Relaxed point defects in S2PBrZn4 (I-4)

Each is one defect in a periodic cell, named by the atoms that it adds and removes. Nearby atoms may have rearranged, and its site needn't be the most stable one. Unless it was free, the lattice is the bulk crystal's, which may come from another functional.

P in place of one Zn atom (Br6P7S12Zn23, charge +1), loosely relaxed in r2SCAN:
48
Lattice="2.7735 -8.3206 -5.5255 2.7735 8.3206 -5.5255 8.3206 -2.7735 5.5255" pbc="T T T"
S 5.571 -2.792 -8.277
Br 8.679 -0.422 -7.991
Zn 4.205 -3.991 -6.825
Zn 4.369 1.491 -6.81
Zn 6.802 -1.555 -6.706
P 5.583 0.015 -5.573
S 2.812 2.772 -5.598
S 2.826 -8.12 -5.49
P 5.318 -5.555 -5.508
S 8.258 -2.904 -5.446
P 11.1 -0.019 -5.448
Zn 4.025 -1.124 -4.354
Zn 12.637 -4.303 -4.261
Zn 9.523 -1.249 -4.317
Zn 7.057 1.218 -4.314
Zn 4.043 4.316 -4.32
P 4.109 -6.823 -4.183
Zn 6.932 -4.396 -4.226
S 2.827 -5.502 -2.936
S 8.27 -5.591 -2.765
Br 11.108 -2.768 -2.782
Br 5.519 -2.725 -2.791
S 2.749 0.046 -2.779
S 8.31 0.022 -2.768
S 8.395 5.454 -2.751
Br 5.476 2.767 -2.698
Zn 9.473 -9.749 -1.288
Zn 9.461 -4.247 -1.275
Zn 7.134 -6.87 -1.181
Zn 4.047 -4.263 -1.235
Zn 1.63 -1.252 -1.22
Zn 7.09 -1.195 -1.21
Zn 3.913 1.247 -1.165
Zn 9.54 1.283 -1.238
Zn 7.102 4.266 -1.202
S 5.554 -5.561 -0.025
S 11.062 -5.465 -0.046
P 2.789 -2.799 -0.01
P 8.293 -2.74 -0.038
S 5.51 0.036 0.024
P 8.384 2.807 0.003
Zn 9.809 -7.009 1.135
Zn 9.839 -1.555 1.139
Zn 6.852 -4.008 1.189
Zn 4.356 -1.653 1.23
Zn 6.827 1.619 1.193
Br 8.304 0.017 2.717
Br 8.369 -5.505 2.774

P in place of one Zn atom (Br6P7S12Zn23, charge +2, atomic moments summing to 0.6 μB), loosely relaxed in r2SCAN:
48
Lattice="2.7735 -8.3206 -5.5255 2.7735 8.3206 -5.5255 8.3206 -2.7735 5.5255" pbc="T T T"
S 5.581 -2.829 -8.249
Br 8.489 -0.206 -8.166
Zn 4.182 -3.996 -6.813
Zn 4.337 1.436 -6.774
Zn 6.79 -1.561 -6.695
S 2.82 2.767 -5.598
P 5.388 -5.574 -5.509
S 8.269 -2.879 -5.457
P 5.595 0.004 -5.549
P 11.057 -0.027 -5.468
P 5.561 5.514 -5.519
S 2.869 -8.121 -5.445
P 4.033 -6.74 -4.32
Zn 9.511 -1.243 -4.292
Zn 4.048 -1.148 -4.335
Zn 7.061 1.22 -4.297
Zn 4.048 4.294 -4.314
Zn 6.964 -4.361 -4.201
Zn 12.59 -4.368 -4.188
S 2.869 -5.575 -2.96
S 8.284 -5.587 -2.763
Br 5.525 -2.75 -2.781
Br 11.111 -2.777 -2.774
S 2.767 0.046 -2.786
S 8.31 0.023 -2.754
Br 5.486 2.767 -2.689
S 8.371 5.483 -2.746
Zn 9.45 -9.72 -1.306
Zn 9.464 -4.253 -1.26
Zn 1.681 -1.295 -1.276
Zn 7.106 -6.849 -1.2
Zn 4.072 -4.252 -1.206
Zn 7.102 -1.2 -1.202
Zn 3.969 1.211 -1.196
Zn 9.556 1.276 -1.241
Zn 7.109 4.275 -1.191
S 5.555 -5.56 -0.007
S 11.07 -5.484 -0.021
P 8.302 -2.742 -0.027
S 5.529 0.032 0.036
P 8.392 2.802 -0.01
Zn 9.767 -7.011 1.113
Zn 9.855 -1.559 1.138
Zn 6.842 -3.993 1.191
Zn 4.346 -1.624 1.228
Zn 6.834 1.625 1.191
Br 8.314 0.01 2.745
Br 8.381 -5.514 2.769

Zn in place of one Br atom (Br5P6S12Zn25, charge +3), relaxed in r2SCAN:
48
Lattice="2.7735 -8.3206 -5.5255 2.7735 8.3206 -5.5255 8.3206 -2.7735 5.5255" pbc="T T T"
S 5.525 -2.665 -8.232
Zn 4.396 1.5 -6.934
Zn 4.351 -4.044 -6.762
Zn 6.908 -1.517 -6.797
S 2.782 -8.254 -5.508
P 5.611 -5.494 -5.54
S 2.791 -2.807 -5.541
P 5.556 0.02 -5.505
S 8.321 -2.719 -5.448
S 2.854 2.781 -5.378
Zn 7.308 1.099 -4.47
Zn 3.911 4.621 -4.377
Zn 4.103 -6.719 -4.323
Zn 7.107 -4.349 -4.264
Zn 12.6 -4.231 -4.281
Zn 4.137 -1.475 -4.285
Zn 9.641 -1.168 -4.272
Zn 4.091 1.242 -4.241
S 2.835 -5.503 -2.787
S 2.843 -0.016 -2.76
Br 5.554 -8.292 -2.725
S 8.355 -5.522 -2.73
Br 5.588 -2.778 -2.726
Br 11.107 -2.719 -2.725
S 8.312 -0.001 -2.74
S 8.338 5.556 -2.719
Zn 9.362 1.526 -1.431
Zn 9.535 -9.77 -1.213
Zn 7.159 -6.771 -1.203
Zn 3.979 -4.282 -1.199
Zn 9.558 -4.285 -1.18
Zn 7.112 -1.272 -1.18
Zn 1.481 -1.316 -1.071
Zn 3.875 1.087 -0.952
Zn 7.257 4.496 -1.006
P 8.327 -8.291 0.013
S 5.566 -5.51 0.001
P 2.846 -2.75 0.047
P 8.311 -2.799 -0.002
S 5.59 -0.007 0.061
P 8.32 2.816 0.074
Zn 9.853 -7.125 1.201
Zn 6.811 -3.959 1.253
Zn 4.315 -1.536 1.305
Zn 9.61 -1.515 1.299
Zn 6.799 1.594 1.251
Br 8.363 -5.519 2.796
Br 8.337 0.042 2.798

Zn in place of one Br atom (Br5P6S12Zn25, charge -1), relaxed in r2SCAN:
48
Lattice="2.7735 -8.3206 -5.5255 2.7735 8.3206 -5.5255 8.3206 -2.7735 5.5255" pbc="T T T"
S 5.567 -0.024 -11.008
Br 8.324 0.009 -8.272
S 5.532 2.756 -8.254
S 5.486 -2.638 -8.134
Zn 4.369 1.513 -6.657
Zn 4.3 -3.88 -6.569
Zn 6.781 -1.435 -6.551
S 8.386 -2.838 -5.637
P 5.486 -5.501 -5.502
P 5.618 0.146 -5.313
P 5.448 5.341 -5.274
Zn 7.126 -4.336 -4.416
Zn 9.586 -1.274 -4.404
Zn 4.044 -6.769 -4.279
Zn 12.601 -4.34 -4.28
Zn 4.047 -1.114 -4.209
Zn 7.255 1.381 -4.125
Zn 3.825 4.096 -3.953
Zn 5.613 2.787 -2.955
S 8.356 -5.564 -2.837
Br 11.142 -2.759 -2.754
S 8.388 -0.095 -2.769
Br 5.472 -2.804 -2.738
S 2.658 -0.032 -2.68
Br 11.101 2.756 -2.74
Zn 3.539 2.025 -1.954
Zn 7.407 3.82 -1.724
Zn 7.194 -6.842 -1.283
Zn 9.525 -4.273 -1.297
Zn 9.6 -9.83 -1.227
Zn 7.034 -1.229 -1.201
Zn 9.512 1.181 -1.187
Zn 3.93 -4.326 -1.12
Zn 1.6 -1.386 -1.048
S 5.649 -5.559 -0.076
P 8.301 -2.78 -0.104
S 5.457 0.01 -0.088
P 8.366 -8.341 -0.012
S 11.032 -0.068 0.005
P 8.364 2.727 0.026
S 11.028 -5.436 0.091
Zn 4.316 -1.605 1.125
Zn 6.768 1.477 1.098
Zn 9.827 -7.111 1.248
Zn 6.856 -3.976 1.152
Zn 9.771 -1.664 1.201
S 5.663 -2.742 2.711
Br 8.361 0.019 2.767

Zn in place of one Br atom (Br5P6S12Zn25, charge -3), relaxed in r2SCAN:
48
Lattice="2.7735 -8.3206 -5.5255 2.7735 8.3206 -5.5255 8.3206 -2.7735 5.5255" pbc="T T T"
S 5.532 -0.036 -10.929
S 5.821 -3.029 -8.225
Br 8.324 -0.029 -8.247
S 5.439 2.813 -8.241
Zn 4.21 1.391 -6.801
Zn 4.421 -4.07 -6.699
Zn 6.762 -1.643 -6.641
P 5.535 -0.033 -5.59
P 11.045 -0.001 -5.488
P 5.529 5.569 -5.499
P 5.475 -5.657 -5.449
S 8.403 -2.76 -5.426
Zn 6.435 1.831 -4.496
Zn 4.644 3.667 -4.48
Zn 7.079 -4.396 -4.425
Zn 3.981 -1.132 -4.336
Zn 9.362 -1.003 -4.261
Zn 3.971 -6.744 -4.186
Zn 12.863 -4.615 -4.175
S 8.342 -5.576 -2.811
Br 11.067 -2.806 -2.838
Br 5.527 -2.742 -2.833
S 2.618 -0.066 -2.789
S 8.061 0.22 -2.8
Zn 5.564 2.764 -2.399
Zn 3.968 1.416 -1.459
Zn 7.126 4.107 -1.371
Zn 7.129 -6.821 -1.266
Zn 9.532 -4.256 -1.296
Zn 3.987 -4.191 -1.248
Zn 1.537 -1.246 -1.159
Zn 7.077 -1.162 -1.226
Zn 9.398 1.247 -1.208
Zn 9.522 -9.865 -1.106
S 5.575 -5.508 -0.126
P 8.293 -2.753 -0.096
S 11.023 -0.042 -0.105
S 11.076 -5.54 -0.039
S 5.481 -0.024 0.047
P 8.431 2.834 0.095
Zn 6.794 -3.954 1.149
Zn 6.828 1.559 1.102
Zn 9.791 -7.079 1.203
Zn 4.348 -1.645 1.246
Zn 9.799 -1.574 1.161
Br 8.27 -5.537 2.721
S 5.677 -2.752 2.801
Br 8.352 0.002 2.783

Zn in place of one Br atom (Br5P6S12Zn25, charge +2, atomic moments summing to 0.5 μB), relaxed in r2SCAN:
48
Lattice="2.7735 -8.3206 -5.5255 2.7735 8.3206 -5.5255 8.3206 -2.7735 5.5255" pbc="T T T"
Br 8.307 0.022 -8.253
S 5.545 -2.697 -8.239
Zn 4.318 1.524 -6.869
Zn 4.336 -4.032 -6.758
Zn 6.83 -1.474 -6.735
P 5.59 -5.503 -5.553
S 2.788 -8.29 -5.52
S 8.323 -2.724 -5.476
P 5.489 0.061 -5.483
S 2.799 2.765 -5.459
P 5.59 5.535 -5.484
Zn 7.22 1.15 -4.388
Zn 4.083 -6.736 -4.34
Zn 7.08 -4.332 -4.291
Zn 12.614 -4.294 -4.305
Zn 4.043 -1.346 -4.306
Zn 9.631 -1.175 -4.272
Zn 3.987 4.47 -4.3
Zn 4.493 1.632 -3.859
S 2.812 -5.536 -2.779
S 8.321 -5.532 -2.754
Br 5.543 -2.767 -2.759
S 2.798 -0.011 -2.779
Br 11.111 -2.753 -2.743
S 8.316 0.003 -2.736
Zn 9.494 1.358 -1.271
Zn 9.563 -9.78 -1.224
Zn 7.156 -6.796 -1.201
Zn 3.979 -4.296 -1.207
Zn 9.524 -4.289 -1.21
Zn 7.096 -1.282 -1.204
Zn 1.527 -1.304 -1.131
Zn 3.945 1.198 -1.1
Zn 7.259 4.468 -1.046
P 8.341 -8.31 0.014
S 11.088 -5.566 -0.021
S 5.562 -5.535 0.007
P 8.299 -2.798 -0.006
S 5.562 0.004 0.02
P 8.316 2.786 0.037
Zn 9.846 -7.117 1.222
Zn 9.719 -1.567 1.246
Zn 6.799 1.583 1.244
Zn 6.806 -3.972 1.253
Zn 4.286 -1.537 1.262
Br 8.346 -5.539 2.794
S 5.557 -2.744 2.786
Br 8.35 0.024 2.765

Zn in place of one Br atom (Br5P6S12Zn25, charge -2, atomic moments summing to 0.5 μB), relaxed in r2SCAN:
48
Lattice="2.7735 -8.3206 -5.5255 2.7735 8.3206 -5.5255 8.3206 -2.7735 5.5255" pbc="T T T"
S 5.571 2.738 -8.276
S 5.481 -2.693 -8.2
Zn 6.765 -1.536 -6.651
Zn 4.357 1.477 -6.708
Zn 4.319 -3.903 -6.59
P 5.547 -5.519 -5.551
S 8.385 -2.766 -5.515
P 5.592 0.012 -5.471
S 2.825 8.29 -5.492
P 5.46 5.327 -5.27
Zn 7.111 -4.346 -4.382
Zn 4.1 -6.773 -4.314
Zn 12.613 -4.35 -4.288
Zn 9.586 -1.177 -4.326
Zn 4.04 -1.12 -4.244
Zn 7.012 1.337 -4.185
Zn 3.857 3.971 -3.959
Zn 5.804 2.942 -2.924
Br 5.577 -8.33 -2.756
S 8.366 -5.576 -2.829
Br 11.104 -2.779 -2.759
S 8.312 -0.051 -2.776
Br 5.482 -2.808 -2.729
S 2.716 -0.008 -2.698
Br 11.13 2.744 -2.726
Zn 3.592 2.173 -2.112
Zn 7.104 4.147 -1.384
Zn 7.19 -6.837 -1.269
Zn 9.502 -4.291 -1.261
Zn 9.617 -9.831 -1.225
Zn 7.07 -1.239 -1.178
Zn 9.448 1.232 -1.222
Zn 3.944 -4.357 -1.095
Zn 1.68 -1.368 -1.058
S 5.641 -5.607 -0.056
S 11.002 -0.077 -0.092
P 8.377 -8.341 -0.007
P 8.275 -2.819 -0.048
S 5.494 -0.019 -0.045
P 8.347 2.789 0.012
S 11.033 -5.475 0.079
Zn 6.8 1.492 1.085
Zn 6.812 -4.025 1.215
Zn 9.797 -1.672 1.176
Zn 4.348 -1.64 1.152
Zn 9.836 -7.123 1.258
S 5.655 -2.747 2.771
Br 8.387 0.006 2.768

Zn in place of one S atom (Br6P6S11Zn25, charge +4), loosely relaxed in r2SCAN:
48
Lattice="2.7735 -8.3206 -5.5255 2.7735 8.3206 -5.5255 8.3206 -2.7735 5.5255" pbc="T T T"
S 5.473 2.806 -8.258
S 5.601 -2.873 -8.22
Br 8.368 -0.023 -8.248
Zn 4.36 -4.102 -6.68
Zn 6.747 -1.528 -6.739
Zn 4.434 1.578 -6.436
P 5.609 -5.613 -5.57
S 8.309 -2.817 -5.575
S 2.847 -2.72 -5.59
P 5.652 -0.02 -5.485
S 8.348 2.746 -5.477
P 5.46 5.523 -5.452
Zn 9.353 -1.157 -4.463
Zn 7.091 -4.376 -4.331
Zn 4.112 -1.187 -4.319
Zn 4.02 4.225 -4.254
Zn 7.056 1.227 -4.221
Zn 12.306 -4.875 -3.983
Zn 4.465 -6.416 -3.867
Zn 12.217 -1.108 -3.93
S 8.356 -5.625 -2.8
Br 5.533 -2.857 -2.779
Br 11.19 -2.879 -2.753
S 2.816 0.021 -2.823
S 8.359 -0.019 -2.778
Br 5.566 2.763 -2.752
Zn 9.24 -9.45 -1.748
Zn 1.928 -1.624 -1.633
Zn 7.022 -6.713 -1.295
Zn 7.128 -1.327 -1.309
Zn 9.43 -4.402 -1.169
Zn 4.044 1.18 -1.222
Zn 9.55 1.196 -1.227
Zn 7.106 4.305 -1.25
Zn 4.135 -4.149 -1.018
P 8.326 -2.795 -0.062
S 5.585 -0.077 -0.058
P 8.298 2.733 -0.126
P 8.328 -8.309 -0.015
S 11.064 -0.018 0.031
Zn 9.818 -6.832 1.125
Zn 4.291 -1.576 1.105
Zn 6.803 1.515 1.107
Zn 6.847 -3.953 1.173
Zn 9.821 -1.639 1.156
Br 8.33 -5.548 2.73
S 5.508 -2.8 2.684
Br 8.36 -0.018 2.726

Zn in place of one S atom (Br6P6S11Zn25, charge -2), relaxed in r2SCAN:
48
Lattice="2.7735 -8.3206 -5.5255 2.7735 8.3206 -5.5255 8.3206 -2.7735 5.5255" pbc="T T T"
Zn 5.33 2.04 -8.433
S 5.58 -2.606 -8.289
Zn 4.448 -3.99 -6.837
Zn 6.821 -1.344 -6.731
Zn 4.508 1.759 -6.29
P 5.635 -5.566 -5.688
S 2.873 -2.704 -5.72
S 8.271 2.714 -5.565
P 5.506 5.489 -5.551
S 8.336 -2.73 -5.5
P 5.584 -0.033 -5.329
S 2.659 2.795 -5.269
Zn 3.906 -6.682 -4.697
Zn 12.577 -4.277 -4.351
Zn 7.017 -4.336 -4.312
Zn 4.098 -1.343 -4.254
Zn 9.722 -1.196 -4.29
Zn 7.214 1.159 -4.281
Zn 3.999 4.422 -4.244
S 8.253 -5.596 -2.754
Br 11.071 -2.809 -2.76
S 2.765 -0.114 -2.77
Br 5.608 2.792 -2.778
S 8.252 5.531 -2.813
Br 5.683 -8.364 -2.747
Br 5.583 -2.878 -2.721
S 8.393 -0.075 -2.692
Br 10.876 2.758 -2.747
Zn 2.623 -4.132 -1.896
Zn 9.415 -9.821 -1.273
Zn 9.506 -4.28 -1.292
Zn 1.49 -1.386 -1.277
Zn 4.031 1.204 -1.326
Zn 7.111 -1.368 -1.242
Zn 7.086 4.296 -1.208
Zn 9.503 1.249 -1.138
Zn 7.164 -6.825 -1.021
P 8.29 -2.858 0.029
S 5.554 -0.036 -0.045
P 8.271 2.777 0.031
P 8.527 -8.265 0.132
Zn 4.247 -1.588 1.147
Zn 10.362 -7.127 1.239
Zn 6.708 -4.084 1.157
Zn 6.754 1.568 1.224
Zn 9.766 -1.666 1.282
Br 8.278 0.011 2.749
S 8.236 -2.873 5.262

Zn in place of one S atom (Br6P6S11Zn25, charge -4), loosely relaxed in r2SCAN:
48
Lattice="2.7735 -8.3206 -5.5255 2.7735 8.3206 -5.5255 8.3206 -2.7735 5.5255" pbc="T T T"
Br 8.362 0.029 -8.19
S 5.708 -3.041 -8.103
Zn 4.43 1.511 -6.824
Zn 6.909 -1.583 -6.738
Zn 4.354 -4.178 -6.636
Zn 10.947 -3.484 -5.99
P 5.624 -0.042 -5.62
S 2.84 2.747 -5.554
S 2.805 -2.767 -5.534
S 8.504 -2.789 -5.511
S 8.16 2.892 -5.532
P 5.564 -5.662 -5.408
Zn 12.955 -2.54 -4.77
Zn 3.784 -6.825 -4.459
Zn 7.165 -4.331 -4.452
Zn 9.784 -1.151 -4.415
Zn 4.045 -1.102 -4.367
Zn 7.014 1.219 -4.313
Zn 4.177 4.292 -4.318
Br 10.945 2.715 -2.884
S 8.291 -5.527 -2.783
Br 5.566 -2.746 -2.815
S 2.734 -0.05 -2.835
S 8.34 -0.034 -2.847
Br 5.584 2.697 -2.788
S 2.774 -5.344 -2.696
Br 10.863 -2.638 -2.468
Zn 9.736 -9.897 -1.353
Zn 7.122 -1.268 -1.269
Zn 3.877 1.235 -1.324
Zn 9.536 1.197 -1.26
Zn 7.015 -6.656 -1.15
Zn 9.468 -4.326 -1.152
Zn 3.814 -4.019 -1.151
Zn 0.622 -0.953 -0.65
P 8.385 -8.174 -0.192
P 2.531 -2.507 -0.086
S 5.469 -0.055 -0.09
P 8.25 -2.79 0.018
P 8.309 2.58 0.034
Zn 6.66 1.535 1.124
Zn 10.156 3.486 1.135
Zn 9.783 -7.085 1.22
Zn 6.686 -3.908 1.248
Zn 4.144 -1.585 1.184
Zn 9.875 -1.607 1.155
S 5.437 -2.694 2.681
Br 8.413 0.067 2.653

Zn in place of one S atom (Br6P6S11Zn25, charge +3, atomic moments summing to 0.5 μB), relaxed in r2SCAN:
48
Lattice="2.7735 -8.3206 -5.5255 2.7735 8.3206 -5.5255 8.3206 -2.7735 5.5255" pbc="T T T"
S 5.567 -2.801 -8.216
Br 8.37 -0.015 -8.25
S 5.485 2.813 -8.226
Zn 4.335 -4.049 -6.674
Zn 6.752 -1.495 -6.701
Zn 4.343 1.552 -6.581
P 5.566 -5.588 -5.55
S 2.78 -2.751 -5.536
S 8.294 -2.799 -5.521
P 5.591 0.02 -5.503
S 8.373 2.724 -5.492
P 5.516 5.505 -5.458
P 11.122 -0.051 -5.433
Zn 12.799 -1.594 -4.551
Zn 7.049 -4.363 -4.28
Zn 4.083 -1.198 -4.338
Zn 9.464 -1.244 -4.302
Zn 7.056 1.22 -4.252
Zn 4.004 4.293 -4.25
Zn 4.3 -6.564 -3.999
Zn 12.347 -4.632 -4.01
S 8.343 -5.611 -2.78
Br 5.525 -2.818 -2.762
S 2.8 0.024 -2.815
S 8.338 0.013 -2.755
S 8.264 5.517 -2.839
Br 11.114 -2.744 -2.729
Br 5.541 2.777 -2.748
Zn 9.235 -9.494 -1.681
Zn 1.921 -1.618 -1.601
Zn 7.119 -1.293 -1.279
Zn 7.109 -6.798 -1.244
Zn 9.454 -4.361 -1.185
Zn 4.007 1.222 -1.221
Zn 9.536 1.238 -1.202
Zn 7.054 4.304 -1.245
Zn 4.067 -4.277 -1.101
P 8.318 2.803 -0.086
P 8.317 -2.78 -0.047
S 5.577 -0.016 -0.048
S 11.06 0.013 0.047
Zn 4.298 -1.538 1.116
Zn 6.818 1.568 1.139
Zn 9.838 -6.97 1.233
Zn 6.832 -3.967 1.17
Zn 9.815 -1.61 1.167
Br 8.33 -5.537 2.747
Br 8.326 0.005 2.744

Zn in place of one S atom (Br6P6S11Zn25, charge -1, atomic moments summing to 0.6 μB), loosely relaxed in r2SCAN:
48
Lattice="2.7735 -8.3206 -5.5255 2.7735 8.3206 -5.5255 8.3206 -2.7735 5.5255" pbc="T T T"
S 5.525 -2.607 -8.256
Zn 5.472 1.973 -8.344
Zn 5.411 4.003 -7.137
Zn 4.415 -3.997 -6.78
Zn 6.825 -1.366 -6.752
Zn 4.432 1.796 -6.199
P 5.635 -5.566 -5.665
S 2.829 -2.779 -5.58
S 8.275 2.727 -5.598
S 8.317 -2.736 -5.513
P 5.472 5.571 -5.533
P 5.587 -0.004 -5.398
Zn 3.954 -6.755 -4.704
Zn 7.025 -4.335 -4.305
Zn 12.564 -4.274 -4.349
Zn 4.112 -1.316 -4.277
Zn 9.671 -1.22 -4.298
Zn 7.202 1.192 -4.301
Zn 3.968 4.473 -4.225
Br 5.68 -8.371 -2.776
S 8.301 -5.567 -2.762
Br 5.551 -2.852 -2.751
S 2.786 -0.07 -2.799
Br 11.023 2.702 -2.806
Br 5.586 2.814 -2.803
S 8.271 5.505 -2.841
Br 11.142 -2.736 -2.723
S 8.377 -0.052 -2.721
Zn 9.431 -9.845 -1.313
Zn 7.11 -1.357 -1.262
Zn 1.508 -1.331 -1.323
Zn 4.038 1.222 -1.323
Zn 9.536 -4.302 -1.232
Zn 9.503 1.294 -1.195
Zn 7.078 4.311 -1.224
Zn 7.166 -6.797 -1.082
S 5.568 -0.027 -0.058
P 8.3 -2.837 0.01
P 8.277 2.8 0.001
P 8.448 -8.323 0.061
S 10.942 0.071 0.256
Zn 6.731 -4.086 1.126
Zn 4.298 -1.582 1.137
Zn 10.214 -7.302 1.212
Zn 6.772 1.572 1.198
Zn 9.738 -1.633 1.294
Br 8.275 0.026 2.764
S 8.239 -2.869 5.267

Zn in place of one S atom (Br6P6S11Zn25, charge -3, atomic moments summing to 0.4 μB), relaxed in r2SCAN:
48
Lattice="2.7735 -8.3206 -5.5255 2.7735 8.3206 -5.5255 8.3206 -2.7735 5.5255" pbc="T T T"
Zn 5.319 1.991 -8.416
S 5.56 -2.606 -8.297
Zn 4.428 -3.979 -6.82
Zn 6.792 -1.33 -6.741
Zn 4.519 1.795 -6.295
P 5.639 -5.558 -5.704
P 5.525 5.506 -5.575
S 8.321 -2.723 -5.516
S 8.28 2.741 -5.526
P 5.565 -0.035 -5.322
S 2.657 2.816 -5.261
Zn 3.965 -6.677 -4.604
Zn 12.572 -4.241 -4.36
Zn 7.016 -4.33 -4.326
Zn 4.092 -1.377 -4.27
Zn 9.717 -1.187 -4.31
Zn 7.208 1.161 -4.293
Zn 4.009 4.456 -4.27
Br 5.673 -8.394 -2.764
S 8.236 -5.593 -2.774
Br 11.004 -2.847 -2.784
S 2.774 -0.12 -2.779
Br 5.603 2.798 -2.786
S 8.257 5.541 -2.808
Br 5.598 -2.88 -2.709
S 8.4 -0.062 -2.694
Br 10.917 2.755 -2.746
Zn 2.846 -4.254 -1.854
Zn 9.401 -9.811 -1.262
Zn 9.501 -4.293 -1.306
Zn 1.492 -1.368 -1.257
Zn 4.029 1.199 -1.327
Zn 7.126 -1.371 -1.25
Zn 9.534 1.272 -1.161
Zn 7.084 4.306 -1.213
Zn 7.092 -6.839 -1.074
S 11.149 -5.514 -0.165
P 8.3 -2.861 0.031
S 5.562 -0.04 -0.049
P 8.279 2.785 0.016
P 8.473 -8.241 0.084
Zn 6.745 -4.094 1.198
Zn 4.235 -1.587 1.151
Zn 6.752 1.58 1.211
Zn 10.28 -7.176 1.331
Zn 9.775 -1.658 1.28
Br 8.266 0.021 2.742
S 8.241 -2.841 5.264

Zn in place of one P atom (Br6P5S12Zn25, charge +1), relaxed in r2SCAN:
48
Lattice="2.7735 -8.3206 -5.5255 2.7735 8.3206 -5.5255 8.3206 -2.7735 5.5255" pbc="T T T"
S 5.442 2.605 -8.191
S 5.644 -2.544 -8.094
Zn 4.384 -3.946 -6.713
Zn 7.236 -1.351 -6.676
Zn 3.93 1.595 -6.724
Zn 5.427 -0.089 -5.556
P 11.019 -0.045 -5.551
P 5.469 -5.537 -5.51
S 8.402 -2.923 -5.491
P 5.516 5.526 -5.537
Zn 7.686 0.682 -4.939
Zn 3.938 -6.763 -4.358
Zn 3.571 -1.12 -4.381
Zn 6.978 -4.356 -4.291
Zn 12.668 -4.396 -4.299
Zn 9.637 -1.351 -4.275
Zn 4.09 4.414 -4.13
Br 5.648 -8.291 -2.924
Br 5.444 -2.627 -2.923
S 8.328 -5.541 -2.819
S 8.334 -0.068 -2.812
Br 5.519 2.715 -2.818
Br 11.08 2.745 -2.786
S 8.287 5.494 -2.803
Br 11.094 -2.82 -2.735
S 2.64 0.09 -2.712
Zn 7.169 -6.801 -1.309
Zn 7.041 -1.305 -1.303
Zn 9.478 1.258 -1.265
Zn 7.124 4.147 -1.294
Zn 9.457 -9.874 -1.247
Zn 3.89 -4.337 -1.222
Zn 9.444 -4.317 -1.211
Zn 1.529 -1.277 -1.199
Zn 3.981 1.348 -1.222
S 5.57 -5.543 -0.125
S 5.538 0.009 -0.064
S 10.968 -5.639 0
P 8.276 -2.764 -0.037
P 8.355 2.747 0.021
S 11.035 5.529 -0.022
S 10.999 0.107 0.159
Zn 4.334 -1.61 1.113
Zn 6.804 -4 1.191
Zn 6.82 1.528 1.183
Zn 9.738 -7.22 1.273
Zn 9.672 -1.499 1.263
Br 8.261 0.041 2.803

Zn in place of one P atom (Br6P5S12Zn25, charge +3), relaxed in r2SCAN:
48
Lattice="2.7735 -8.3206 -5.5255 2.7735 8.3206 -5.5255 8.3206 -2.7735 5.5255" pbc="T T T"
S 5.508 -2.78 -8.3
Br 8.269 0.012 -8.242
Zn 7.148 -1.855 -7.095
Zn 3.96 1.834 -7.091
Zn 4.343 -4.115 -6.77
Zn 5.542 0.02 -5.557
P 5.556 -5.567 -5.531
S 8.347 -2.786 -5.459
Zn 4.022 -6.777 -4.377
Zn 12.639 -4.315 -4.376
Zn 4.027 4.373 -4.369
Zn 7.062 -4.407 -4.309
Zn 9.599 -1.153 -4.325
Zn 3.697 -1.603 -3.967
Zn 7.402 1.622 -3.928
S 2.818 -5.55 -2.773
S 8.314 -5.551 -2.758
Br 5.549 -2.731 -2.808
S 2.789 0.042 -2.766
Br 5.532 2.746 -2.798
Br 11.095 2.758 -2.77
S 8.304 5.548 -2.758
Br 11.133 -2.766 -2.738
S 8.313 -0.036 -2.738
Zn 9.536 -9.815 -1.251
Zn 7.16 -6.813 -1.208
Zn 3.934 -4.27 -1.177
Zn 9.478 -4.284 -1.226
Zn 1.544 -1.252 -1.227
Zn 7.076 -1.249 -1.159
Zn 9.515 1.294 -1.194
Zn 7.185 4.297 -1.183
Zn 4.004 1.219 -1.144
S 11.086 -5.575 -0.072
P 8.338 -8.329 -0.013
S 5.555 -5.522 -0.049
P 8.301 -2.782 -0.02
P 2.764 -2.736 -0.01
S 5.551 -0.005 0.045
P 8.314 2.765 0.045
S 11.058 -0.012 0.053
Zn 9.815 -7.121 1.206
Zn 6.819 -3.947 1.242
Zn 4.306 -1.591 1.202
Zn 9.754 -1.594 1.24
Zn 6.812 1.554 1.255
Br 8.336 -0.003 2.755
S 8.315 -2.764 5.485

Zn in place of one P atom (Br6P5S12Zn25, charge -1), relaxed in r2SCAN:
48
Lattice="2.7735 -8.3206 -5.5255 2.7735 8.3206 -5.5255 8.3206 -2.7735 5.5255" pbc="T T T"
S 5.529 2.73 -8.231
S 5.59 -2.588 -8.117
Zn 4.369 -3.96 -6.7
Zn 7.065 -1.352 -6.463
Zn 4.817 2.143 -5.923
P 5.483 -5.579 -5.537
S 13.835 -2.813 -5.475
Zn 5.275 -0.157 -5.512
P 11.034 -0.118 -5.52
P 5.543 5.463 -5.504
S 8.412 -2.916 -5.435
Zn 7.174 1.137 -5.082
Zn 3.582 -1.251 -4.455
Zn 3.98 -6.751 -4.293
Zn 6.998 -4.401 -4.32
Zn 12.559 -4.345 -4.205
Zn 9.562 -1.282 -4.217
Zn 3.969 4.464 -4.132
Br 5.657 -8.332 -2.868
S 8.351 -5.588 -2.851
S 8.192 0.079 -2.921
Br 5.529 -2.736 -2.831
S 8.336 5.478 -2.79
Br 11.131 -2.774 -2.691
S 2.65 -0.028 -2.693
Br 5.467 2.816 -2.668
Zn 7.252 -6.865 -1.291
Zn 9.513 -4.267 -1.327
Zn 4.059 -4.237 -1.313
Zn 7.141 -1.235 -1.318
Zn 9.445 1.242 -1.323
Zn 9.51 -9.906 -1.205
Zn 3.967 1.262 -1.229
Zn 7.124 4.193 -1.234
Zn 1.525 -1.315 -1.132
S 5.752 -5.445 -0.19
S 10.879 -5.727 -0.066
P 8.378 -2.721 -0.075
S 5.547 -0.036 -0.048
P 8.373 2.747 0
S 11.005 0.164 0.116
Zn 6.847 1.515 1.148
Zn 6.908 -3.931 1.179
Zn 4.319 -1.62 1.173
Zn 9.85 -1.528 1.215
Zn 9.766 -7.287 1.254
Br 8.318 -5.565 2.739
Br 8.279 -0.028 2.775
